Relaxed structures: Fdd2 Ba3P4(110) on P42/mnm GeO2(110)

1 cell of Ba3P4(110) on 4 of GeO2(110), with [001] along [1-10]; the film is strained by +0.6% and −2.1% in the plane and +0.4% along its normal. The learned potential PET-MAD placed the film on the substrate, for up to three pairs of terminations. DFT then relaxed up to 6 Å on each side of the interface, with the rest of the substrate held and the rest of the film rigid, and the same atoms of each slab alone.

The interface (24 Ba, 48 Ge, 96 O and 32 P atoms), relaxed in r2SCAN+rVV10:
200
Lattice="0 6.2219 0 -11.5011 0 0 0 0 56" pbc="T T F"
O -8.629 0.003 7.237
O -5.753 0.003 7.237
O -2.878 0.003 7.237
O -0.003 0.003 7.237
O -10.064 1.957 8.335
O -7.189 1.957 8.335
O -4.314 1.957 8.335
O -1.438 1.957 8.335
O -10.065 4.259 8.326
O -7.19 4.259 8.326
O -4.315 4.259 8.326
O -1.44 4.259 8.326
Ge -10.066 6.22 8.312
Ge -7.191 6.22 8.312
Ge -4.315 6.22 8.312
Ge -1.44 6.22 8.312
Ge -8.627 3.109 8.622
Ge -5.752 3.109 8.622
Ge -2.877 3.109 8.622
Ge -0.002 3.109 8.622
O -8.625 6.217 9.677
O -5.75 6.217 9.677
O -2.875 6.217 9.677
O 0 6.217 9.677
O -8.626 3.111 10.419
O -5.751 3.111 10.419
O -2.876 3.111 10.419
O -0.001 3.111 10.419
Ge -8.626 6.221 11.549
Ge -5.751 6.221 11.549
Ge -2.876 6.221 11.549
Ge 0 6.221 11.549
O -10.064 1.223 11.603
O -7.189 1.223 11.603
O -4.313 1.223 11.603
O -1.438 1.223 11.603
O -10.063 4.997 11.607
O -7.188 4.997 11.607
O -4.313 4.997 11.607
O -1.438 4.997 11.607
Ge -10.064 3.11 11.658
Ge -7.188 3.11 11.658
Ge -4.313 3.11 11.658
Ge -1.438 3.11 11.658
O -8.626 3.111 12.815
O -5.751 3.111 12.815
O -2.875 3.111 12.815
O 0 3.111 12.815
O -8.626 0 13.505
O -5.751 0 13.505
O -2.875 0 13.505
O 0 0 13.505
Ge -10.063 0 14.716
Ge -7.188 0 14.716
Ge -4.313 0 14.716
Ge -1.438 0 14.716
O -10.063 1.901 14.716
O -7.188 1.901 14.716
O -4.313 1.901 14.716
O -1.438 1.901 14.716
Ge -8.626 3.111 14.716
Ge -5.751 3.111 14.716
Ge -2.875 3.111 14.716
Ge 0 3.111 14.716
O -10.063 4.321 14.716
O -7.188 4.321 14.716
O -4.313 4.321 14.716
O -1.438 4.321 14.716
O -8.626 0 15.926
O -5.751 0 15.926
O -2.875 0 15.926
O 0 0 15.926
O -8.626 3.111 16.616
O -5.751 3.111 16.616
O -2.875 3.111 16.616
O 0 3.111 16.616
Ge -8.626 0 17.826
Ge -5.751 0 17.826
Ge -2.875 0 17.826
Ge 0 0 17.826
O -10.063 1.21 17.826
O -7.188 1.21 17.826
O -4.313 1.21 17.826
O -1.438 1.21 17.826
Ge -10.063 3.111 17.826
Ge -7.188 3.111 17.826
Ge -4.313 3.111 17.826
Ge -1.438 3.111 17.826
O -10.063 5.012 17.826
O -7.188 5.012 17.826
O -4.313 5.012 17.826
O -1.438 5.012 17.826
O -8.626 3.111 19.037
O -5.751 3.111 19.037
O -2.875 3.111 19.037
O 0 3.111 19.037
O -8.626 0 19.727
O -5.751 0 19.727
O -2.875 0 19.727
O 0 0 19.727
Ge -4.334 0.001 20.907
Ge -1.443 0 20.86
O -10.082 1.892 20.927
O -7.19 1.895 20.944
O -4.296 1.895 20.925
O -1.439 1.893 20.943
O -10.088 4.323 20.944
O -4.296 4.327 20.933
Ge -10.041 6.218 20.893
Ge -7.184 0.001 20.983
Ge -8.633 3.108 20.973
Ge -5.745 3.11 20.973
Ge -2.875 3.11 20.964
Ge -0.002 3.103 20.965
O -7.19 4.326 20.954
O -1.431 4.326 20.958
O -2.856 0.01 22.115
O -0.018 0.01 22.093
O -8.685 0.002 22.163
O -5.695 0.003 22.168
O -8.699 3.087 22.835
O -5.689 3.1 22.835
O -2.856 3.095 22.874
O -0.024 3.07 22.905
O -7.201 1.252 23.819
O -7.185 4.96 23.819
Ge -2.876 6.189 23.895
Ge -0.014 6.216 23.852
Ge -8.566 0.007 24.085
Ge -7.205 3.102 24.117
Ge -4.301 3.134 24.129
Ge -5.803 6.21 24.113
O -1.432 1.138 24.211
Ge -10.075 3.069 24.152
Ge -1.444 3.093 24.201
O -10.129 5.033 24.164
O -4.264 5.029 24.195
O -1.436 5.034 24.172
O -10.127 1.148 24.268
O -4.25 1.15 24.25
O -2.864 3.034 25.338
O -5.755 3.061 25.265
O -8.652 3.152 25.279
O -0.012 3.138 25.393
P -7.256 6.016 26.297
Ba -10.232 5.27 26.894
Ba -4.559 1.497 27.071
P -7.726 1.227 27.905
P -1.961 5.807 27.892
Ba -1.198 2.748 28.013
P -3.794 4.625 28.1
Ba -6.875 4.236 28.813
P -0.46 5.807 29.592
P -10.378 4.212 29.717
P -6.432 1.132 29.8
Ba -9.506 1.186 30.729
Ba -3.453 5.947 30.897
P -6.684 5.944 31.482
P -2.798 2.832 31.97
Ba -5.96 2.783 32.587
Ba -0.066 4.335 32.72
P -10.722 1.295 33.74
P -3.162 4.232 33.674
P -8.989 2.667 33.761
Ba -2.451 1.151 34.614
Ba -8.21 5.825 34.607
P -5.736 1.303 35.492
P -7.478 2.681 35.471
P -1.822 4.237 35.552
Ba -4.907 4.353 36.511
Ba -10.516 2.77 36.638
P -2.167 2.863 37.264
P -9.718 5.943 37.744
Ba -1.378 5.894 38.36
Ba -6.986 1.224 38.493
P -10.082 1.121 39.447
P -6.14 4.406 39.514
P -4.407 5.778 39.535
Ba -3.628 2.714 40.381
Ba -9.37 4.262 40.388
P -2.896 5.792 41.245
P -8.741 1.126 41.325
P -1.154 4.414 41.265
Ba -0.326 1.242 42.285
Ba -5.934 5.881 42.412
P -9.086 5.974 43.038
P -5.136 2.832 43.517
Ba -8.272 2.758 44.149
Ba -2.435 4.341 44.256
P -5.492 4.246 45.217
P -11.338 2.68 45.349
P -1.537 1.229 45.398
Ba -10.395 5.832 45.89
Ba -4.869 1.188 46.242
P -8.113 1.331 47.079
P -9.894 2.644 47.134
P -4.119 4.356 47.088
Ba -1.501 2.806 48.081
Ba -7.172 4.275 48.055
P -4.484 3.014 48.775

The strained slab of Fdd2 Ba3P4(110) alone (24 Ba and 32 P atoms), relaxed in r2SCAN+rVV10:
56
Lattice="0 6.2219 0 -11.5011 0 0 0 0 35.84" pbc="T T F"
P -7.435 6.061 6.669
Ba -4.746 1.13 7.336
Ba -10.399 5.963 7.324
P -7.748 1.217 8.331
P -3.824 4.443 8.328
P -2.014 5.726 8.262
Ba -7.054 4.288 9.199
Ba -1.534 2.712 9.486
P -10.389 4.325 9.984
P -0.582 5.782 10.05
P -6.42 1.109 10.22
Ba -9.464 1.198 11.148
Ba -3.641 5.857 11.248
P -6.739 5.923 11.958
P -2.801 2.827 12.379
Ba -5.963 2.778 12.995
Ba -0.069 4.33 13.128
P -10.725 1.29 14.149
P -3.165 4.227 14.082
P -8.991 2.662 14.17
Ba -2.453 1.146 15.023
Ba -8.213 5.82 15.016
P -5.738 1.298 15.9
P -7.481 2.676 15.88
P -1.824 4.232 15.96
Ba -4.91 4.348 16.919
Ba -10.519 2.765 17.047
P -2.169 2.858 17.673
P -9.72 5.938 18.152
Ba -1.381 5.889 18.769
Ba -6.988 1.219 18.901
P -10.085 1.116 19.856
P -6.143 4.401 19.922
P -4.41 5.773 19.943
Ba -3.631 2.709 20.789
Ba -9.373 4.257 20.796
P -8.744 1.121 21.734
P -1.156 4.409 21.674
P -2.899 5.787 21.653
Ba -0.328 1.237 22.693
Ba -5.937 5.876 22.82
P -9.089 5.969 23.446
P -5.138 2.827 23.925
Ba -8.275 2.753 24.557
Ba -2.437 4.336 24.665
P -5.495 4.241 25.625
P -1.539 1.224 25.807
P -11.341 2.675 25.758
Ba -10.398 5.827 26.298
Ba -4.872 1.183 26.65
P -8.115 1.326 27.487
P -9.896 2.639 27.542
P -4.121 4.351 27.497
Ba -1.503 2.801 28.49
Ba -7.174 4.27 28.463
P -4.486 3.009 29.183
